Relaxed surfaces of Ca2Ga3Ge (P3m1)

Miller indices refer to the conventional cell with roughly a = 4.2 Å, c = 8.6 Å. A slab's termination, or an adsorbate's site, needn't be the most stable one. Unless it was free, the lattice is the bulk crystal's, which may come from another functional.

A (10-12) slab (10 Ca, 15 Ga and 5 Ge atoms), relaxed in r2SCAN+rVV10 with the first 8 atoms held:
30
Lattice="4.1848 0 0 0 11.4367 0 0 0 27.5428" pbc="T T F"
Ge 2.092 1.519 11.623
Ga 2.092 10.966 13.117
Ga 0 5.524 13.343
Ca 2.092 7.921 13.745
Ca 0 2.3 13.824
Ga 2.092 4.717 14.243
Ge 0 10.659 14.426
Ga 0 8.67 15.92
Ga 2.092 4.788 7.784
Ga 0 10.525 7.877
Ca 2.092 1.286 8.097
Ca 0 7.056 8.181
Ge 0 3.648 8.589
Ga 2.092 9.461 8.589
Ga 0 1.823 10.317
Ga 2.092 7.855 10.486
Ca 2.092 4.555 10.998
Ca 0 10.213 11.016
Ga 0 7 11.415
Ga 2.092 3.184 16.137
Ca 0 5.628 16.559
Ca 2.092 11.399 16.602
Ga 0 2.379 17.112
Ge 2.092 8.297 17.17
Ga 2.092 6.481 18.872
Ga 0 0.863 19.062
Ca 2.092 3.323 19.411
Ca 0 8.989 19.43
Ge 0 5.639 19.831
Ga 2.092 11.246 19.79

A (01-12) slab (10 Ca, 15 Ga and 5 Ge atoms), relaxed in r2SCAN+rVV10 with the first 6 atoms held:
30
Lattice="4.1848 0 0 0 11.4367 0 0 0 27.2017" pbc="T T F"
Ga 2.092 7.103 13.117
Ga 0 1.109 13.343
Ca 0 4.644 13.57
Ca 2.092 10.266 13.649
Ge 2.092 2.332 13.902
Ga 0 7.827 14.085
Ga 2.092 2.15 7.632
Ga 0 7.796 7.64
Ca 2.092 5.577 7.953
Ca 0 11.313 8.017
Ga 0 3.174 8.336
Ge 2.092 8.983 8.399
Ga 0 4.787 10.242
Ga 2.092 10.32 10.5
Ca 2.092 2.352 10.795
Ca 0 8.021 10.851
Ge 0 0.026 11.15
Ga 2.092 5.539 11.243
Ga 0 9.409 15.933
Ga 2.092 3.421 16.09
Ca 0 1.116 16.433
Ca 2.092 6.912 16.354
Ge 0 4.54 16.745
Ga 2.092 10.157 16.95
Ga 0 5.995 18.762
Ga 2.092 0.256 18.896
Ca 2.092 3.579 19.23
Ca 0 9.232 19.212
Ga 0 1.312 19.607
Ge 2.092 6.952 19.589

A (0001) slab (4 Ca, 6 Ga and 2 Ge atoms), relaxed in r2SCAN+rVV10 with the first 6 atoms held:
12
Lattice="4.1848 0 0 -2.0924 3.6241 0 0 0 30.7138" pbc="T T F"
Ca 0 0 11.808
Ga 0 2.416 13.765
Ge 2.092 1.208 14.357
Ca 0 0 16.357
Ga 2.092 1.208 18.492
Ga 0 2.416 18.546
Ca 0 0 7.723
Ga 2.092 1.208 9.526
Ga 0 2.416 9.941
Ca 0 0 20.732
Ge 2.092 1.208 22.81
Ga 0 2.416 23.163

A (0001) slab (4 Ca, 6 Ga and 2 Ge atoms), relaxed in r2SCAN+rVV10 with the first 6 atoms held:
12
Lattice="4.1848 0 0 -2.0924 3.6241 0 0 0 30.7562" pbc="T T F"
Ga 2.092 1.208 12.237
Ga 0 2.416 12.29
Ca 0 0 14.4
Ga 0 2.416 16.357
Ge 2.092 1.208 16.948
Ca 0 0 18.948
Ga 0 2.416 7.596
Ge 2.092 1.208 7.948
Ca 0 0 10.04
Ga 2.092 1.208 21.13
Ga 0 2.416 21.098
Ca 0 0 23.081

A (11-20) slab (10 Ca, 15 Ga and 5 Ge atoms), relaxed in r2SCAN+rVV10 with the first 6 atoms held:
30
Lattice="7.2482 0 0 0 8.8466 0 0 0 23.3895" pbc="T T F"
Ca 0 0.065 11.695
Ga 4.832 2.201 11.695
Ga 2.416 2.254 11.695
Ca 0 4.364 11.695
Ga 2.416 6.321 11.695
Ge 4.832 6.912 11.695
Ga 4.78 2.068 7.314
Ga 2.507 3.016 7.401
Ga 2.506 5.844 7.365
Ge 4.871 6.745 7.436
Ca 7.007 4.48 7.479
Ca 7.139 8.835 7.538
Ga 1.262 2.185 9.448
Ga 6.007 2.247 9.512
Ge 1.244 6.755 9.507
Ga 6.03 6.544 9.589
Ca 3.579 8.798 9.551
Ca 3.768 4.426 9.811
Ca 3.768 4.426 13.579
Ga 6.03 6.544 13.801
Ca 3.579 8.798 13.839
Ga 1.262 2.185 13.941
Ga 6.007 2.247 13.877
Ge 1.244 6.755 13.882
Ca 7.007 4.48 15.911
Ca 7.139 8.835 15.852
Ga 2.507 3.016 15.988
Ga 2.506 5.844 16.024
Ge 4.871 6.745 15.954
Ga 4.78 2.068 16.075

A (11-21) slab (24 Ca, 36 Ga and 12 Ge atoms), relaxed in r2SCAN+rVV10 with the first 26 atoms held:
72
Lattice="9.7864 0 0 4.4181 13.4658 0 0 0 27.2372" pbc="T T F"
Ca 3.05 1.216 11.582
Ca 10.152 7.949 11.582
Ga 3.029 6.41 12.033
Ga 10.132 13.143 12.033
Ge 4.459 4.379 12.169
Ge 11.561 11.112 12.169
Ca 7.161 2.855 12.629
Ca 4.477 9.588 12.629
Ga 10.035 1.399 13.133
Ga 8.197 5.869 13.121
Ga 7.35 8.132 13.133
Ga 5.513 12.602 13.121
Ca 11.047 4.404 13.619
Ca 8.363 11.137 13.619
Ga 3.924 2.865 14.069
Ga 11.026 9.598 14.069
Ge 5.354 0.834 14.205
Ge 2.67 7.567 14.205
Ca 5.372 6.043 14.665
Ca 12.474 12.776 14.665
Ga 9.092 2.324 15.157
Ga 8.245 4.588 15.169
Ga 6.407 9.057 15.157
Ga 5.561 11.32 15.169
Ca 2.155 0.859 15.655
Ca 9.257 7.592 15.655
Ca 4.25 1.698 7.657
Ga 6.818 0.125 7.831
Ge 12.34 11.428 7.969
Ge 5.939 4.81 8.123
Ga 5.409 7.252 8.187
Ca 8.201 2.875 8.484
Ca 5.265 10.262 8.465
Ga 7.788 8.432 8.679
Ga 8.238 6.008 8.842
Ga 1.466 1.986 8.905
Ga 6.616 13.101 8.938
Ca 9.307 11.421 9.422
Ca 2.264 4.899 9.49
Ga 5.052 3.372 10.014
Ge 3.38 7.798 9.969
Ga 12.213 10.074 10.001
Ge 6.169 1.122 10.114
Ca 13.394 13.169 10.537
Ga 10.075 2.68 11.005
Ga 9.136 4.954 11.005
Ca 6.103 6.419 10.976
Ga 7.326 9.378 10.982
Ga 6.502 11.714 11.012
Ge 3.364 3.914 16.214
Ga 2.302 6.199 16.242
Ga 9.46 12.836 16.164
Ca 3.565 9.329 16.284
Ge 10.376 10.538 16.317
Ca 6.131 2.427 16.645
Ga 4.562 12.25 17.245
Ga 9.054 1.143 17.287
Ga 7.373 5.576 17.286
Ga 6.262 7.744 17.265
Ca 7.455 10.785 17.63
Ca 10.339 4.157 17.785
Ge 4.035 0.2 18.225
Ga 3.241 2.561 18.402
Ge 11.999 7.27 18.554
Ca 4.538 5.38 18.672
Ga 11.496 9.721 18.664
Ca 11.404 12.764 18.767
Ga 7.384 3.857 19.02
Ga 4.524 8.447 19
Ga 4.082 10.856 19.291
Ca 1.317 0.331 19.586
Ga 8.603 1.941 19.645

A (01-13) slab (10 Ca, 15 Ga and 5 Ge atoms), relaxed in r2SCAN+rVV10 with the first 10 atoms held:
30
Lattice="4.1848 0 0 -2.0924 14.0168 0 0 0 26.0046" pbc="T T F"
Ga 2.092 10.548 11.329
Ge 0 11.859 11.633
Ca 0 8.376 12.085
Ga 0 5.171 12.196
Ga 2.092 6.074 13
Ca 2.092 2.852 13.132
Ga 0 13.36 13.616
Ge 0 0.653 13.92
Ca 2.092 11.187 14.372
Ga 2.092 7.982 14.483
Ca 0 2.245 7.692
Ga 2.092 13.047 7.829
Ga 2.092 0.212 8.347
Ca 0 10.979 8.617
Ga 0 7.556 8.914
Ge 2.092 8.816 9.522
Ga 2.092 2.316 9.84
Ca 2.092 5.555 9.81
Ga 0 3.263 10.662
Ca 0 0.005 10.871
Ca 0 5.498 15.231
Ga 0 8.666 15.621
Ga 0 2.274 15.808
Ge 2.092 3.397 16.352
Ca 2.092 0.094 16.686
Ga 0 10.939 16.828
Ga 2.092 12.058 17.461
Ga 2.092 5.489 17.672
Ca 2.092 8.837 17.881
Ge 0 6.783 18.005

A (01-17) slab (18 Ca, 27 Ga and 9 Ge atoms), relaxed in r2SCAN+rVV10 with the first 23 atoms held:
54
Lattice="4.1848 0 0 -2.0924 26.867 0 0 0 27.8497" pbc="T T F"
Ga 0 3.006 11.959
Ca 0 23.466 11.986
Ge 0 18.245 12.283
Ga 2.092 16.91 12.444
Ga 0 5.305 12.704
Ca 2.092 11.703 12.701
Ca 0 0.021 13.18
Ga 2.092 6.428 13.152
Ge 2.092 21.667 13.477
Ga 0 20.332 13.638
Ga 2.092 8.727 13.897
Ca 0 15.125 13.894
Ga 0 9.85 14.345
Ca 2.092 3.443 14.373
Ge 0 25.089 14.67
Ga 2.092 23.754 14.831
Ga 0 12.149 15.091
Ca 2.092 18.547 15.088
Ga 2.092 13.272 15.539
Ca 0 6.865 15.566
Ge 0 1.644 15.863
Ga 2.092 0.309 16.024
Ga 2.092 15.571 16.284
Ga 2.092 3.121 7.56
Ge 0 4.423 7.939
Ca 0 24.644 8.184
Ga 0 6.827 8.362
Ca 0 1.516 9.054
Ge 2.092 7.876 9.066
Ga 0 21.641 9.393
Ga 2.092 22.887 9.463
Ga 2.092 10.25 9.6
Ga 2.092 25.327 10.228
Ca 2.092 4.93 10.262
Ge 0 11.257 10.343
Ca 2.092 19.945 10.805
Ga 0 26.449 10.751
Ga 0 13.622 10.883
Ca 0 8.291 11.437
Ga 2.092 1.872 11.516
Ge 2.092 14.669 11.494
Ca 0 22.013 16.241
Ca 2.092 10.354 16.531
Ga 0 3.914 16.91
Ge 2.092 5.217 16.945
Ga 0 16.696 16.904
Ga 0 19.125 17.266
Ca 2.092 25.574 17.49
Ca 0 13.791 17.764
Ga 2.092 20.154 18.069
Ga 2.092 22.649 18.604
Ga 0 23.904 18.862
Ca 2.092 17.282 18.999
Ca 0 20.907 20.002

A (01-17) slab (28 Ca, 42 Ga and 14 Ge atoms), relaxed in r2SCAN+rVV10 with the first 24 atoms held:
84
Lattice="4.1848 0 0 -2.0924 26.867 0 0 0 33.8163" pbc="T T F"
Ge 0 25.089 14.67
Ga 2.092 23.754 14.831
Ga 0 12.149 15.091
Ca 2.092 18.547 15.088
Ga 2.092 13.272 15.539
Ca 0 6.865 15.566
Ge 0 1.644 15.863
Ga 2.092 0.309 16.024
Ga 2.092 15.571 16.284
Ca 0 21.969 16.281
Ga 0 16.694 16.732
Ca 2.092 10.287 16.76
Ge 2.092 5.066 17.057
Ga 0 3.731 17.218
Ga 0 18.993 17.477
Ca 2.092 25.391 17.474
Ga 2.092 20.116 17.925
Ca 0 13.71 17.953
Ge 0 8.488 18.25
Ga 2.092 7.153 18.411
Ca 2.092 1.946 18.668
Ga 2.092 22.415 18.671
Ca 2.092 17.132 19.146
Ga 0 23.538 19.119
Ga 2.092 3.123 7.587
Ge 0 4.432 7.982
Ca 0 24.631 8.198
Ga 0 6.828 8.405
Ca 0 1.522 9.081
Ge 2.092 7.885 9.106
Ga 0 21.627 9.393
Ga 2.092 22.899 9.472
Ga 2.092 10.269 9.559
Ga 2.092 25.331 10.237
Ca 2.092 4.93 10.298
Ge 0 11.287 10.289
Ga 0 13.67 10.725
Ga 0 26.478 10.71
Ca 2.092 19.976 10.81
Ca 0 8.316 11.453
Ge 2.092 14.651 11.477
Ga 2.092 1.868 11.585
Ga 0 3.001 12.003
Ga 2.092 16.995 11.992
Ca 0 23.486 11.982
Ge 0 18.151 12.5
Ca 2.092 11.712 12.66
Ga 0 5.299 12.753
Ca 0 0.008 13.168
Ga 2.092 6.437 13.155
Ge 2.092 21.684 13.47
Ga 0 20.368 13.593
Ga 2.092 8.723 13.932
Ca 0 15.14 13.856
Ga 0 9.852 14.335
Ca 2.092 3.456 14.401
Ge 2.092 11.93 19.458
Ga 0 10.565 19.699
Ca 0 5.386 19.786
Ga 0 25.868 19.768
Ca 0 20.506 20.307
Ga 0 0.041 20.472
Ge 0 15.353 20.643
Ga 0 2.481 20.846
Ga 2.092 14.044 20.782
Ca 2.092 8.837 20.992
Ca 2.092 23.953 21.529
Ga 2.092 3.533 21.591
Ga 0 17.526 21.837
Ga 2.092 5.966 21.938
Ge 2.092 18.742 21.954
Ca 0 12.305 22.207
Ca 2.092 0.664 22.521
Ga 0 6.977 22.756
Ga 2.092 21.031 22.854
Ge 0 22.314 22.871
Ga 0 9.417 23.176
Ca 2.092 15.885 23.445
Ca 0 4.112 23.686
Ga 2.092 10.449 23.981
Ga 2.092 12.948 24.544
Ca 2.092 7.555 24.838
Ga 0 14.223 24.803
Ca 0 11.21 25.904

A (10-17) slab (18 Ca, 27 Ga and 9 Ge atoms), relaxed in r2SCAN+rVV10 with the first 24 atoms held:
54
Lattice="4.1848 0 0 2.0924 26.867 0 0 0 28.2475" pbc="T T F"
Ca 2.092 13.2 12.283
Ge 4.185 6.839 12.384
Ga 4.185 19.625 12.361
Ga 4.185 4.363 12.621
Ga 2.092 18.466 12.709
Ca 4.185 24.882 12.762
Ca 4.185 9.778 13.477
Ge 2.092 3.417 13.578
Ga 2.092 16.203 13.555
Ga 2.092 0.94 13.814
Ga 4.185 15.044 13.902
Ca 2.092 21.46 13.955
Ca 2.092 6.356 14.67
Ga 4.185 12.781 14.748
Ge 2.092 26.862 14.771
Ga 2.092 24.386 15.008
Ga 2.092 11.622 15.095
Ca 4.185 18.038 15.149
Ca 4.185 2.934 15.863
Ga 2.092 9.359 15.941
Ge 4.185 23.44 15.964
Ga 4.185 20.964 16.201
Ga 4.185 8.2 16.289
Ca 2.092 14.616 16.342
Ca 4.185 0.484 7.932
Ca 4.185 23.624 8.895
Ga 2.092 2.136 9.226
Ga 4.185 3.423 9.275
Ca 2.092 20.158 10.094
Ga 4.185 26.648 10.136
Ga 2.092 25.341 10.177
Ca 2.092 5.107 10.458
Ga 4.185 11.617 10.746
Ge 2.092 10.308 11.099
Ca 4.185 16.676 11.314
Ga 4.185 21.889 11.362
Ga 2.092 23.172 11.37
Ga 2.092 7.969 11.636
Ca 4.185 1.461 11.695
Ge 2.092 19.831 16.677
Ca 4.185 26.246 17.032
Ga 4.185 5.911 17.144
Ga 2.092 4.77 17.6
Ca 4.185 11.287 17.581
Ga 2.092 17.671 17.769
Ge 4.185 16.45 17.896
Ga 2.092 2.321 18.327
Ga 4.185 1.026 18.42
Ca 2.092 7.842 18.788
Ga 4.185 14.326 19.076
Ge 2.092 13.088 19.164
Ca 4.185 4.009 19.63
Ge 4.185 9.475 20.103
Ga 2.092 10.794 20.057

A (10-17) slab (28 Ca, 42 Ga and 14 Ge atoms), relaxed in r2SCAN+rVV10 with the first 21 atoms held:
84
Lattice="4.1848 0 0 2.0924 26.867 0 0 0 34.2141" pbc="T T F"
Ga 2.092 24.386 15.008
Ga 2.092 11.622 15.095
Ca 4.185 18.038 15.149
Ca 4.185 2.934 15.863
Ga 2.092 9.359 15.941
Ge 4.185 23.44 15.964
Ga 4.185 20.964 16.201
Ga 4.185 8.2 16.289
Ca 2.092 14.616 16.342
Ga 4.185 5.937 17.135
Ca 4.185 26.379 17.057
Ge 2.092 20.018 17.158
Ga 2.092 17.541 17.394
Ga 2.092 4.778 17.482
Ca 4.185 11.194 17.535
Ca 2.092 22.957 18.25
Ga 2.092 2.514 18.328
Ge 4.185 16.596 18.351
Ga 4.185 14.119 18.588
Ga 4.185 1.356 18.675
Ca 2.092 7.772 18.729
Ca 4.185 0.458 7.941
Ca 4.185 23.652 8.959
Ga 2.092 2.131 9.207
Ga 4.185 3.417 9.262
Ca 2.092 20.242 10.112
Ga 2.092 25.371 10.242
Ga 4.185 26.686 10.185
Ca 2.092 5.138 10.372
Ga 4.185 11.661 10.725
Ge 2.092 10.368 11.137
Ca 4.185 16.718 11.302
Ga 4.185 21.939 11.448
Ga 2.092 23.238 11.483
Ga 2.092 8.008 11.574
Ca 4.185 1.48 11.713
Ge 4.185 6.867 12.234
Ca 2.092 13.199 12.323
Ga 4.185 4.378 12.514
Ga 2.092 18.469 12.55
Ga 4.185 19.758 12.605
Ca 4.185 24.985 12.831
Ca 4.185 9.783 13.491
Ge 2.092 3.469 13.585
Ga 2.092 16.227 13.604
Ga 2.092 0.965 13.807
Ga 4.185 15.023 13.858
Ca 2.092 21.495 14.015
Ca 2.092 6.37 14.623
Ge 4.185 0.022 14.824
Ga 4.185 12.811 14.857
Ca 4.185 19.535 19.428
Ga 2.092 25.954 19.501
Ge 2.092 13.188 19.56
Ga 2.092 10.708 19.799
Ga 4.185 24.812 19.88
Ca 4.185 4.361 19.957
Ga 4.185 22.528 20.646
Ge 4.185 9.756 20.75
Ca 2.092 16.124 20.679
Ga 4.185 7.305 21.057
Ga 2.092 21.396 21.087
Ca 2.092 0.953 21.157
Ge 2.092 6.266 21.758
Ca 4.185 12.707 21.795
Ga 2.092 19.082 21.773
Ga 4.185 18.023 22.378
Ca 2.092 24.418 22.365
Ge 4.185 2.795 22.736
Ga 2.092 4.016 22.67
Ca 2.092 9.085 23.035
Ga 4.185 15.681 23.122
Ca 4.185 21.07 23.515
Ga 2.092 14.524 23.57
Ga 4.185 0.634 23.856
Ge 4.185 26.26 23.917
Ga 2.092 12.065 24.258
Ga 4.185 10.764 24.364
Ca 2.092 17.586 24.755
Ga 4.185 24.098 25.049
Ge 2.092 22.859 25.137
Ca 4.185 13.73 25.575
Ge 4.185 19.237 26.021
Ga 2.092 20.557 25.99

A (12-31) slab (16 Ca, 24 Ga and 8 Ge atoms), relaxed in r2SCAN+rVV10 with the first 18 atoms held:
48
Lattice="9.7864 0 0 4.4736 10.1278 0 0 0 25.729" pbc="T T F"
Ca 3.638 7.039 10.875
Ga 4.722 3.966 10.991
Ga 3.779 1.789 11.451
Ca 9.313 8.855 11.571
Ga 10.187 5.875 11.723
Ge 9.827 3.44 12.083
Ca 0.954 0.443 12.229
Ga 6.511 7.499 12.345
Ga 5.568 5.321 12.804
Ca 6.629 2.259 12.925
Ga 11.977 9.407 13.076
Ge 11.617 6.973 13.437
Ca 2.743 3.976 13.582
Ga 3.827 0.903 13.699
Ga 7.358 8.854 14.158
Ca 8.418 5.792 14.278
Ga 9.292 2.812 14.43
Ge 8.933 0.377 14.791
Ca 8.595 8.496 7.653
Ga 8.728 5.436 7.862
Ge 8.663 2.946 7.972
Ga 6.327 6.65 8.091
Ca 0.05 0.05 8.301
Ga 4.825 4.818 8.654
Ga 11.283 8.94 8.801
Ca 5.852 1.777 8.861
Ge 10.597 6.578 9.331
Ca 1.807 3.592 9.395
Ga 2.962 0.545 9.451
Ga 6.55 8.361 10.01
Ga 8.675 2.254 10.298
Ca 7.564 5.166 10.552
Ge 12.363 10.06 10.745
Ca 4.485 7.594 14.58
Ga 5.638 4.384 15.126
Ga 4.719 2.112 15.657
Ca 10.454 9.281 15.66
Ga 11.358 6.212 15.835
Ca 1.763 1.168 16.108
Ge 10.491 3.973 16.269
Ga 7.006 8.223 16.572
Ca 7.668 2.767 16.972
Ga 5.765 6.131 16.981
Ga 4.273 9.37 17.223
Ge 3.334 7.085 17.425
Ca 3.435 4.172 17.667
Ga 8.343 9.795 17.885
Ga 5.139 1.641 18.137

A (10-13) slab (10 Ca, 15 Ga and 5 Ge atoms), relaxed in r2SCAN+rVV10 with the first 12 atoms held:
30
Lattice="4.1848 0 0 2.0924 14.0168 0 0 0 26.2836" pbc="T T F"
Ge 4.185 2.489 11.886
Ca 4.185 5.625 11.912
Ga 4.185 8.88 12.085
Ga 2.092 7.909 12.806
Ga 4.185 0.241 12.951
Ca 2.092 11.149 12.958
Ca 2.092 2.813 14.199
Ge 4.185 13.694 14.173
Ga 2.092 6.069 14.372
Ga 4.185 5.098 15.093
Ca 4.185 8.337 15.246
Ga 4.185 11.447 15.239
Ga 2.092 1.281 8.112
Ca 4.185 3.337 8.229
Ga 4.185 0.089 8.586
Ga 4.185 6.534 8.822
Ge 2.092 5.273 9.439
Ca 2.092 8.569 9.629
Ga 2.092 11.872 9.852
Ga 2.092 2.884 10.467
Ga 4.185 10.787 10.479
Ca 4.185 13.884 10.862
Ca 4.185 0.016 16.455
Ge 2.092 10.944 16.506
Ga 4.185 3.206 16.714
Ga 2.092 2.035 17.339
Ca 2.092 5.486 17.538
Ga 2.092 8.665 17.676
Ge 4.185 7.661 18.487
Ca 4.185 10.77 18.545
